Relaxed structures: Ge0.875Sn0.125/Si0.90625Sn0.09375 on Si0.25Ge0.75(001)

Each layer is strained to the substrate's lattice, and an alloy is one quasirandom cell.

A superlattice of the two layers (Ge43Si45Sn8), relaxed in r2SCAN:
96
Lattice="7.9139 0 0 0 7.9139 0 0 0 34.1312" pbc="T T T"
Ge 3.973 0.003 0.715
Ge 3.986 3.957 0.707
Ge 7.883 3.994 0.699
Ge 7.901 7.879 0.708
Ge 1.969 3.99 2.093
Ge 1.971 7.882 2.141
Ge 5.945 3.972 2.189
Ge 5.948 7.896 2.182
Ge 1.897 2.005 3.479
Ge 6.021 1.975 3.591
Ge 1.997 5.906 3.608
Ge 5.921 5.934 3.666
Ge 0.055 2 5.053
Sn 3.908 1.995 5.071
Ge 0.027 5.914 5.055
Ge 3.933 5.905 5.125
Ge 0.028 3.967 6.547
Ge 0.105 7.905 6.453
Ge 3.83 7.838 6.583
Ge 3.94 4.015 6.676
Sn 5.964 0.051 7.996
Ge 5.978 3.932 8.016
Ge 1.945 3.989 8.098
Ge 1.927 7.873 8.084
Ge 1.898 1.973 9.486
Ge 6.032 2.074 9.563
Ge 1.954 5.933 9.612
Sn 5.933 5.867 9.706
Ge 0.03 1.998 11.068
Sn 3.943 1.993 11.077
Ge 0.105 5.922 11.173
Ge 3.832 5.918 11.196
Ge 0.025 0.006 12.546
Ge 0.052 3.954 12.578
Ge 3.906 4.013 12.694
Ge 3.932 7.854 12.661
Ge 5.973 3.99 14.012
Ge 5.973 7.876 14.02
Ge 1.939 3.961 14.121
Ge 1.94 7.907 14.077
Ge 6.024 1.981 15.397
Ge 1.888 1.966 15.498
Ge 5.966 5.927 15.52
Ge 1.95 5.943 15.56
Sn 3.989 1.977 16.974
Ge 7.881 1.976 16.98
Ge 3.972 5.931 16.973
Ge 7.9 5.932 17.019
Si 7.888 0.003 18.385
Si 7.901 3.948 18.398
Si 3.986 7.818 18.442
Si 3.971 4.047 18.457
Si 1.971 3.964 19.74
Si 1.972 7.901 19.688
Si 5.945 3.975 19.782
Si 5.945 7.887 19.785
Si 1.995 1.944 21.041
Si 1.956 5.962 21.045
Si 5.922 1.975 21.105
Si 5.957 5.93 21.156
Si 0.03 1.95 22.386
Si 3.93 1.952 22.447
Si 0.055 5.948 22.446
Si 3.901 5.949 22.415
Si 0.143 3.928 23.687
Si 3.811 3.966 23.724
Si 0.031 0.014 23.788
Si 3.932 7.888 23.823
Sn 5.954 4.035 25.097
Si 5.961 7.84 25.097
Si 1.959 0.019 25.202
Si 1.954 3.931 25.193
Si 1.866 5.934 26.492
Si 1.973 1.974 26.616
Si 6.069 6.062 26.594
Sn 5.926 1.87 26.727
Si 0.04 5.966 27.999
Sn 3.939 5.96 27.999
Si 0.142 1.968 28.112
Si 3.804 1.963 28.125
Si 0.03 3.981 29.385
Si 0.061 7.906 29.424
Si 3.902 0.097 29.528
Si 3.93 3.868 29.486
Si 5.956 0.029 30.743
Si 5.956 3.934 30.744
Si 1.961 3.967 30.806
Si 1.96 7.912 30.858
Si 5.969 1.978 32.121
Si 5.929 5.941 32.06
Si 1.95 1.992 32.164
Si 1.984 5.928 32.157
Si 3.972 1.982 33.448
Si 7.887 5.936 33.42
Si 7.902 1.982 33.504
Si 3.984 5.936 33.455
